Relaxed surfaces of Ti3PtC (Cmcm)

Miller indices refer to the conventional cell with roughly a = 3.1 Å, b = 10.8 Å, c = 8.2 Å. A slab's termination, or an adsorbate's site, needn't be the most stable one. Unless it was free, the lattice is the bulk crystal's, which may come from another functional.

A (011) slab (8 C, 8 Pt and 24 Ti atoms), relaxed in r2SCAN:
40
Lattice="3.0631 0 0 0 13.851 0 0 0 27.3476" pbc="T T F"
Ti 0 13.01 7.508
Ti 1.532 10.538 7.68
Ti 0 3.054 8.306
Pt 1.532 0.918 8.632
C 1.532 4.462 8.634
Pt 1.532 8.019 8.778
C 0 11.385 8.764
Ti 0 5.804 9.113
Ti 1.532 12.226 9.955
Ti 0 9.716 10.082
Ti 1.532 3.639 10.676
Ti 0 1.121 10.814
Ti 1.532 7.472 11.484
C 1.532 1.952 12
Pt 0 5.372 11.962
C 0 8.823 12.016
Pt 0 12.338 12.1
Ti 1.532 10.193 12.514
Ti 0 2.769 13.207
Ti 1.532 0.269 13.351
Ti 0 7.983 13.996
Ti 1.532 5.482 14.14
Ti 0 11.909 14.834
Pt 1.532 9.764 15.248
C 0 6.299 15.348
C 1.532 13.279 15.332
Pt 1.532 2.879 15.386
Ti 0 0.78 15.864
Ti 1.532 7.13 16.533
Ti 0 4.612 16.672
Ti 1.532 12.386 17.265
Ti 0 9.876 17.393
Ti 1.532 2.447 18.235
Pt 0 0.233 18.569
C 1.532 10.717 18.583
C 0 3.789 18.714
Pt 0 7.333 18.715
Ti 1.532 5.197 19.041
Ti 0 11.564 19.668
Ti 1.532 9.092 19.84

A (011) slab with Pt2 beyond the crystal's formula (12 C, 14 Pt and 36 Ti atoms), relaxed in r2SCAN:
62
Lattice="3.0631 0 0 0 27.702 0 0 0 28.0684" pbc="T T F"
Pt 0 6.426 7.718
Ti 0 8.042 9.522
Ti 0 21.854 9.531
Ti 1.532 5.534 9.682
Ti 1.532 19.378 9.721
Ti 0 11.888 10.317
Ti 0 25.725 10.3
C 1.532 13.292 10.648
Pt 1.532 23.597 10.645
C 1.532 27.12 10.642
Pt 1.532 9.783 10.682
Pt 1.532 3.016 10.849
C 0 6.41 10.821
Pt 1.532 16.867 10.816
C 0 20.237 10.794
Ti 0 0.769 11.128
Ti 0 14.636 11.12
Ti 1.532 7.24 12.01
Ti 1.532 21.07 11.992
Ti 0 4.751 12.128
Ti 0 18.587 12.126
Ti 1.532 12.453 12.698
Ti 1.532 26.283 12.682
Ti 0 23.777 12.819
Ti 0 9.952 12.856
Ti 1.532 2.484 13.449
Ti 1.532 16.336 13.463
Pt 0 0.365 13.897
Pt 0 14.231 13.907
C 0 3.831 14.034
C 1.532 10.769 14.05
C 0 17.682 14.034
C 1.532 24.594 14.018
Pt 0 7.296 14.171
Pt 0 21.133 14.162
Ti 1.532 5.178 14.619
Ti 1.532 19.028 14.606
Ti 0 11.587 15.25
Ti 0 25.411 15.212
Ti 1.532 9.08 15.387
Ti 1.532 22.91 15.37
Ti 0 2.911 15.941
Ti 0 16.776 15.942
Ti 1.532 0.421 16.059
Ti 1.532 14.293 16.076
Ti 0 6.892 16.94
Ti 0 20.728 16.948
C 0 1.251 17.247
Pt 1.532 4.646 17.219
C 0 15.126 17.274
Pt 1.532 18.497 17.252
C 1.532 8.244 17.427
Pt 1.532 11.766 17.423
C 1.532 22.071 17.421
Pt 1.532 25.58 17.386
Ti 0 9.638 17.769
Ti 0 23.476 17.752
Ti 1.532 15.986 18.347
Ti 1.532 2.128 18.386
Ti 0 13.51 18.537
Ti 0 27.322 18.546
Pt 0 1.236 20.35

A (011) slab with Pt2Ti2 beyond the crystal's formula (14 C, 16 Pt and 44 Ti atoms), relaxed in r2SCAN:
74
Lattice="3.0631 0 0 0 27.702 0 0 0 27.3476" pbc="T T F"
Ti 0 26.81 7.491
Ti 1.532 24.318 7.696
Ti 0 3.013 8.24
Ti 0 16.767 8.54
Pt 1.532 0.882 8.589
C 1.532 4.431 8.565
Pt 1.532 7.986 8.832
C 1.532 18.178 8.762
Pt 1.532 21.796 8.821
C 0 25.189 8.757
Pt 1.532 14.605 8.915
Ti 0 5.728 9.104
Ti 0 19.563 9.175
Ti 1.532 12.211 9.886
Ti 1.532 26.046 9.938
Ti 0 9.776 10.075
Ti 0 23.537 10.096
Ti 1.532 3.59 10.613
Ti 0 1.085 10.773
Ti 1.532 17.5 10.851
Ti 0 14.982 10.979
Ti 1.532 7.58 11.389
Ti 1.532 21.318 11.504
Pt 0 5.427 11.806
C 1.532 1.931 11.949
Pt 0 12.378 11.943
C 0 8.917 11.974
Pt 0 19.238 12.05
C 0 22.666 12.038
Pt 0 26.175 12.085
C 1.532 15.814 12.161
Ti 1.532 10.278 12.511
Ti 1.532 24.04 12.524
Ti 0 2.77 13.142
Ti 1.532 0.265 13.321
Ti 0 16.605 13.381
Ti 1.532 14.07 13.451
Ti 0 8.032 13.896
Ti 1.532 5.497 13.966
Ti 0 21.837 14.026
Ti 1.532 19.333 14.205
Ti 0 11.825 14.837
Ti 0 25.764 14.824
C 0 6.288 15.187
Pt 1.532 2.864 15.298
Pt 1.532 23.629 15.263
C 1.532 27.138 15.309
Pt 1.532 9.724 15.405
C 1.532 13.185 15.374
C 0 20.171 15.399
Pt 1.532 16.675 15.542
Ti 0 0.784 15.843
Ti 0 14.522 15.959
Ti 1.532 7.12 16.369
Ti 0 4.602 16.496
Ti 1.532 21.017 16.575
Ti 0 18.512 16.735
Ti 1.532 12.326 17.273
Ti 1.532 26.268 17.252
Ti 0 23.758 17.409
Ti 0 9.891 17.462
Ti 1.532 2.539 18.172
Ti 1.532 16.374 18.243
Pt 0 7.497 18.433
Pt 0 0.306 18.526
Pt 0 14.116 18.516
C 0 3.924 18.586
C 1.532 24.615 18.591
Ti 1.532 5.335 18.807
C 0 17.671 18.783
Pt 0 21.22 18.758
Ti 1.532 19.089 19.107
Ti 0 25.486 19.652
Ti 1.532 22.995 19.857

A (011) slab with Pt2 beyond the crystal's formula (6 C, 8 Pt and 18 Ti atoms), relaxed in r2SCAN:
32
Lattice="3.0631 0 0 0 13.851 0 0 0 28.0684" pbc="T T F"
Pt 0 6.408 7.711
Ti 0 8.03 9.511
Ti 1.532 5.523 9.676
Ti 0 11.881 10.305
C 1.532 13.275 10.646
Pt 1.532 9.768 10.67
Pt 1.532 3.013 10.847
C 0 6.4 10.814
Ti 0 0.776 11.134
Ti 1.532 7.231 12.002
Ti 0 4.744 12.125
Ti 1.532 12.436 12.687
Ti 0 9.937 12.84
Ti 1.532 2.483 13.455
Pt 0 0.368 13.904
C 0 3.831 14.034
C 1.532 10.756 14.034
Pt 0 7.293 14.164
Ti 1.532 5.178 14.614
Ti 0 11.575 15.228
Ti 1.532 9.076 15.381
Ti 0 2.917 15.944
Ti 1.532 0.43 16.067
Ti 0 6.886 16.935
Pt 1.532 4.648 17.221
C 0 1.261 17.254
C 1.532 8.237 17.423
Pt 1.532 11.744 17.398
Ti 0 9.631 17.763
Ti 1.532 2.138 18.392
Ti 0 13.483 18.557
Pt 0 1.254 20.358

A (011) slab with Pt2Ti2 beyond the crystal's formula (6 C, 8 Pt and 20 Ti atoms), relaxed in r2SCAN:
34
Lattice="3.0631 0 0 0 13.851 0 0 0 25.6178" pbc="T T F"
Ti 0 2.878 7.616
C 1.532 4.298 7.831
Pt 1.532 0.721 8.012
Pt 1.532 7.907 8
Ti 0 5.64 8.303
Ti 1.532 12.183 9
Ti 0 9.746 9.211
Ti 1.532 3.605 9.925
Ti 0 1.098 10.074
Ti 1.532 7.575 10.543
Pt 0 5.444 11.025
C 0 8.913 11.127
Pt 0 12.367 11.061
C 1.532 1.943 11.247
Ti 1.532 10.275 11.652
Ti 0 2.754 12.452
Ti 1.532 0.215 12.562
Ti 0 8.036 13.056
Ti 1.532 5.497 13.166
Ti 0 11.827 13.966
C 0 6.308 14.37
C 1.532 13.189 14.491
Pt 1.532 2.807 14.593
Pt 1.532 9.735 14.557
Ti 0 0.676 15.075
Ti 1.532 7.154 15.544
Ti 0 4.646 15.693
Ti 1.532 12.356 16.407
Ti 0 9.919 16.618
Ti 1.532 2.611 17.315
Pt 0 0.344 17.618
Pt 0 7.53 17.606
C 0 3.953 17.787
Ti 1.532 5.373 18.001

A (011) slab with Pt2Ti6 beyond the crystal's formula (14 C, 16 Pt and 48 Ti atoms), relaxed in r2SCAN:
78
Lattice="3.0631 0 0 0 27.702 0 0 0 27.3476" pbc="T T F"
Ti 0 13.073 7.545
Ti 0 26.824 7.497
Ti 1.532 10.58 7.693
Ti 1.532 24.323 7.683
Ti 0 3.041 8.314
Ti 0 16.875 8.349
Pt 1.532 0.893 8.621
C 1.532 4.451 8.638
Pt 1.532 14.893 8.629
Pt 1.532 8.032 8.786
C 0 11.419 8.769
Pt 1.532 21.766 8.792
C 0 25.199 8.751
Ti 0 5.801 9.106
Ti 0 19.749 9.31
Ti 1.532 26.05 9.935
Ti 1.532 12.269 9.96
Ti 0 9.745 10.082
Ti 0 23.538 10.075
Ti 1.532 3.641 10.682
Ti 1.532 17.454 10.677
Ti 0 1.118 10.81
Ti 0 14.935 10.84
Ti 1.532 7.48 11.465
Ti 1.532 21.357 11.523
Pt 0 19.238 11.944
C 1.532 1.95 12.001
Pt 0 5.376 11.959
C 0 8.827 12.007
C 1.532 15.796 12.004
C 0 22.695 12.036
Pt 0 12.338 12.11
Pt 0 26.196 12.077
Ti 1.532 10.197 12.516
Ti 1.532 24.068 12.516
Ti 0 2.765 13.214
Ti 0 16.625 13.206
Ti 1.532 0.256 13.337
Ti 1.532 14.12 13.362
Ti 0 7.982 13.985
Ti 0 21.846 14.011
Ti 1.532 5.477 14.141
Ti 1.532 19.338 14.133
Ti 0 11.905 14.832
Ti 0 25.736 14.832
Pt 1.532 9.764 15.238
C 0 6.306 15.343
C 1.532 13.275 15.341
C 0 20.152 15.347
Pt 1.532 23.609 15.271
C 1.532 27.109 15.312
Pt 1.532 2.864 15.404
Pt 1.532 16.726 15.388
Ti 0 0.745 15.825
Ti 0 14.622 15.882
Ti 1.532 7.167 16.507
Ti 1.532 20.984 16.538
Ti 0 4.648 16.67
Ti 0 18.461 16.666
Ti 1.532 12.357 17.265
Ti 1.532 26.266 17.273
Ti 0 9.833 17.388
Ti 0 23.754 17.413
Ti 1.532 2.353 18.037
Ti 1.532 16.301 18.242
Pt 0 0.336 18.555
C 1.532 10.683 18.578
Pt 0 14.07 18.562
C 1.532 24.605 18.597
Pt 0 7.209 18.719
C 0 17.651 18.71
Pt 0 21.209 18.726
Ti 1.532 5.227 18.999
Ti 1.532 19.061 19.034
Ti 0 11.522 19.655
Ti 0 25.481 19.665
Ti 1.532 9.029 19.803
Ti 1.532 22.981 19.851

A (011) slab with Pt4Ti8 beyond the crystal's formula (12 C, 16 Pt and 44 Ti atoms), relaxed in r2SCAN:
72
Lattice="3.0631 0 0 0 27.702 0 0 0 27.3476" pbc="T T F"
Ti 0 26.876 7.53
Ti 1.532 24.365 7.706
Ti 0 2.985 8.27
Ti 0 16.769 8.522
Pt 1.532 1.003 8.589
C 1.532 18.181 8.747
Pt 1.532 21.815 8.821
C 0 25.225 8.763
Pt 1.532 7.845 8.874
Pt 1.532 14.597 8.889
Ti 0 19.569 9.158
Ti 0 5.762 9.281
Ti 1.532 12.191 9.861
Ti 1.532 26.085 9.948
Ti 0 9.74 10.068
Ti 0 23.565 10.093
Ti 1.532 3.577 10.612
Ti 0 1.058 10.801
Ti 1.532 17.503 10.834
Ti 0 14.977 10.95
Ti 1.532 7.583 11.437
Ti 1.532 21.325 11.484
Pt 0 5.422 11.852
Pt 0 12.375 11.917
C 1.532 1.931 11.956
C 0 8.919 11.995
Pt 0 19.241 12.036
C 0 22.67 12.027
C 1.532 15.806 12.133
Pt 0 26.179 12.097
Ti 1.532 10.286 12.509
Ti 1.532 24.042 12.524
Ti 0 2.776 13.143
Ti 1.532 0.268 13.336
Ti 1.532 14.058 13.421
Ti 0 16.602 13.352
Ti 0 8.044 13.926
Ti 1.532 5.5 13.995
Ti 0 21.834 14.012
Ti 1.532 19.326 14.204
Ti 0 11.816 14.839
Ti 0 25.762 14.824
C 0 6.296 15.215
Pt 1.532 2.861 15.311
Pt 1.532 23.625 15.251
C 1.532 27.134 15.321
Pt 1.532 9.727 15.431
C 1.532 13.183 15.353
C 0 20.171 15.392
Pt 1.532 16.68 15.495
Ti 0 0.777 15.864
Ti 0 14.519 15.91
Ti 1.532 7.126 16.398
Ti 0 4.599 16.514
Ti 1.532 21.044 16.546
Ti 0 18.525 16.736
Ti 1.532 12.362 17.28
Ti 1.532 26.239 17.255
Ti 0 23.719 17.4
Ti 0 9.911 17.487
Ti 1.532 16.34 18.066
Ti 1.532 2.533 18.19
Pt 0 0.287 18.527
Pt 0 7.505 18.459
Pt 0 14.257 18.474
C 0 3.921 18.601
C 1.532 24.579 18.585
Ti 1.532 5.333 18.826
Pt 0 21.099 18.759
Ti 1.532 19.117 19.078
Ti 0 25.439 19.642
Ti 1.532 22.928 19.817

A (011) slab with Ti4 beyond the crystal's formula (12 C, 12 Pt and 40 Ti atoms), relaxed in r2SCAN:
64
Lattice="3.0631 0 0 0 27.702 0 0 0 25.6282" pbc="T T F"
Ti 0 2.599 7.411
Ti 1.532 0.286 7.614
Ti 0 7.97 8.256
Ti 1.532 5.5 8.385
Ti 0 21.897 8.353
Ti 1.532 19.409 8.529
Ti 0 25.789 9.035
Ti 0 11.856 9.09
Pt 1.532 2.937 9.387
Pt 1.532 9.72 9.408
C 1.532 13.265 9.417
Pt 1.532 23.654 9.441
C 0 6.332 9.502
C 1.532 27.162 9.524
Pt 1.532 16.873 9.606
C 0 20.269 9.599
Ti 0 14.616 9.88
Ti 0 0.821 10.011
Ti 1.532 7.167 10.704
Ti 1.532 21.101 10.798
Ti 0 4.664 10.86
Ti 0 18.61 10.918
Ti 1.532 12.444 11.469
Ti 1.532 26.322 11.504
Ti 0 9.93 11.593
Ti 0 23.813 11.618
Ti 1.532 16.34 12.226
Ti 1.532 2.47 12.318
Pt 0 14.225 12.66
Pt 0 0.358 12.779
C 0 3.831 12.814
Pt 0 7.303 12.849
C 1.532 10.747 12.796
C 0 17.682 12.814
C 1.532 24.617 12.833
Pt 0 21.139 12.968
Ti 1.532 5.191 13.311
Ti 1.532 19.023 13.403
Ti 0 11.55 14.01
Ti 0 25.434 14.036
Ti 1.532 9.042 14.124
Ti 1.532 22.92 14.159
Ti 0 16.753 14.71
Ti 0 2.997 14.768
Ti 1.532 14.262 14.83
Ti 1.532 0.494 14.925
Ti 0 6.841 15.618
Ti 0 20.747 15.748
C 0 15.094 16.029
Pt 1.532 18.49 16.023
C 0 1.33 16.127
C 1.532 8.202 16.104
Pt 1.532 4.724 16.241
Pt 1.532 11.709 16.187
C 1.532 22.098 16.212
Pt 1.532 25.643 16.22
Ti 0 23.507 16.538
Ti 0 9.574 16.593
Ti 1.532 15.954 17.099
Ti 1.532 2.161 17.243
Ti 0 13.467 17.275
Ti 0 27.394 17.372
Ti 1.532 7.375 18.014
Ti 0 5.062 18.217
